Relaxed point defects in MgPo2Be3Te2 (Pmm2)

Each is one defect in a periodic cell, named by the atoms that it adds and removes. Nearby atoms may have rearranged, and its site needn't be the most stable one. Unless it was free, the lattice is the bulk crystal's, which may come from another functional.

One interstitial H atom (Be24HMg8Po16Te16, charge -1), loosely relaxed in r2SCAN+rVV10:
65
Lattice="8.3257 -8.2964 0 8.3257 8.2964 0 0 0 12.1349" pbc="T T T"
Mg 8.319 -4.133 0
Mg 4.162 0.095 0.026
Mg 12.488 4.093 0.021
Mg 8.33 4.164 -0.001
Po 12.488 1.897 1.763
Po 4.163 2.271 1.777
Po 8.328 -6.198 1.904
Po 4.163 -2.056 1.857
Po 8.353 -2.052 1.901
Po 8.323 2.099 1.904
Po 8.299 6.245 1.902
Po 12.49 -2.065 2.177
Be 2.086 -2.078 3.304
Be 6.24 -2.078 3.304
Be 10.457 2.04 3.279
Be 14.519 2.04 3.279
Be 2.135 2.095 3.283
Be 6.19 2.095 3.284
Be 10.384 -2.081 3.447
Be 6.268 6.215 3.448
Po 6.227 -4.165 4.752
Po 10.389 -4.175 4.838
Po 2.1 0.013 4.756
Po 6.225 0.013 4.757
Po 10.394 0.024 4.834
Po 14.582 0.024 4.834
Po 6.261 4.121 4.838
Po 10.424 4.131 4.752
Be 8.298 -4.169 6.247
Be 0.025 0.006 6.245
Be 4.162 -0.007 6.236
Be 8.3 0.006 6.246
Be 8.352 4.128 6.247
Be 12.488 4.142 6.231
Be 12.488 -0.012 6.288
Be 4.162 4.144 6.287
Te 8.325 -6.227 7.602
Te 4.163 -2.079 7.598
Te 8.299 -2.079 7.593
Te 4.163 2.053 7.62
Te 8.325 2.07 7.602
Te 12.488 2.088 7.616
Te 8.351 6.219 7.593
Te 12.487 -2.081 7.656
Be 6.26 -6.212 8.976
Be 6.234 -2.086 8.978
Be 10.375 -2.087 9.004
Be 2.066 2.038 8.979
Be 6.259 2.038 8.979
Be 10.389 2.084 8.975
Be 6.274 6.209 9.003
Be 10.416 6.209 8.977
Te 10.349 -4.205 10.309
Te 6.231 -4.144 10.344
Te 2.096 -0.026 10.345
Te 6.227 -0.025 10.346
Te 10.347 0.037 10.3
Te 14.625 0.036 10.3
Te 6.298 4.092 10.309
Te 10.419 4.152 10.344
H 12.485 -2.065 11.181
Mg 12.486 -3.661 11.967
Mg 12.486 -0.442 11.975
Mg 8.328 -8.264 12.13
Mg 8.321 0.033 12.13

One interstitial H atom (Be24HMg8Po16Te16, atomic moments summing to 0.5 μB), loosely relaxed in r2SCAN+rVV10:
65
Lattice="8.3257 -8.2964 0 8.3257 8.2964 0 0 0 12.1349" pbc="T T T"
Mg 4.162 0.14 0.013
Mg 12.488 4.053 0.025
Po 4.163 -2.048 1.841
Po 12.488 1.799 1.799
Po 4.162 2.366 1.835
Po 8.323 -6.199 1.903
Po 8.345 -2.058 1.898
Po 8.327 2.098 1.903
Po 8.306 6.238 1.898
Po 12.489 -2.098 2.243
Be 10.426 -6.172 3.306
Be 2.093 -2.072 3.298
Be 6.232 -2.072 3.298
Be 10.441 2.032 3.293
Be 14.535 2.032 3.293
Be 6.225 2.124 3.306
Be 10.333 -2.077 3.466
Be 6.318 6.219 3.467
Po 6.213 -4.162 4.745
Po 10.437 4.134 4.745
Po 2.109 0.018 4.75
Po 6.216 0.018 4.75
Po 10.383 -4.166 4.859
Po 10.394 0.021 4.85
Po 14.582 0.021 4.85
Po 6.268 4.13 4.859
Be 8.276 -4.162 6.25
Be 0.034 0.006 6.246
Be 4.162 0 6.238
Be 8.29 0.006 6.247
Be 8.374 4.135 6.25
Be 12.488 4.143 6.236
Be 12.488 -4.146 6.3
Be 12.488 -0.014 6.303
Te 8.324 -6.227 7.594
Te 4.163 -2.078 7.597
Te 8.283 -2.078 7.59
Te 4.162 2.055 7.616
Te 8.326 2.069 7.595
Te 12.488 2.086 7.616
Te 8.367 6.219 7.59
Te 12.488 -2.082 7.662
Be 6.257 -6.211 8.97
Be 2.1 -2.089 8.981
Be 6.224 -2.088 8.982
Be 10.366 -2.09 8.991
Be 2.066 2.033 8.967
Be 6.259 2.033 8.967
Be 10.393 2.087 8.97
Be 6.284 6.207 8.992
Te 6.223 -4.154 10.343
Te 10.327 -4.213 10.292
Te 2.099 -0.022 10.341
Te 6.224 -0.021 10.342
Te 10.33 0.029 10.286
Te 14.646 0.028 10.287
Te 6.322 4.084 10.292
Te 10.427 4.143 10.344
H 12.486 -2.065 11.18
Mg 12.487 -3.659 11.881
Mg 12.487 -0.457 11.907
Mg 8.337 -8.268 12.126
Mg 8.31 -4.136 12.128
Mg 8.313 0.029 12.126
Mg 8.34 4.16 12.128
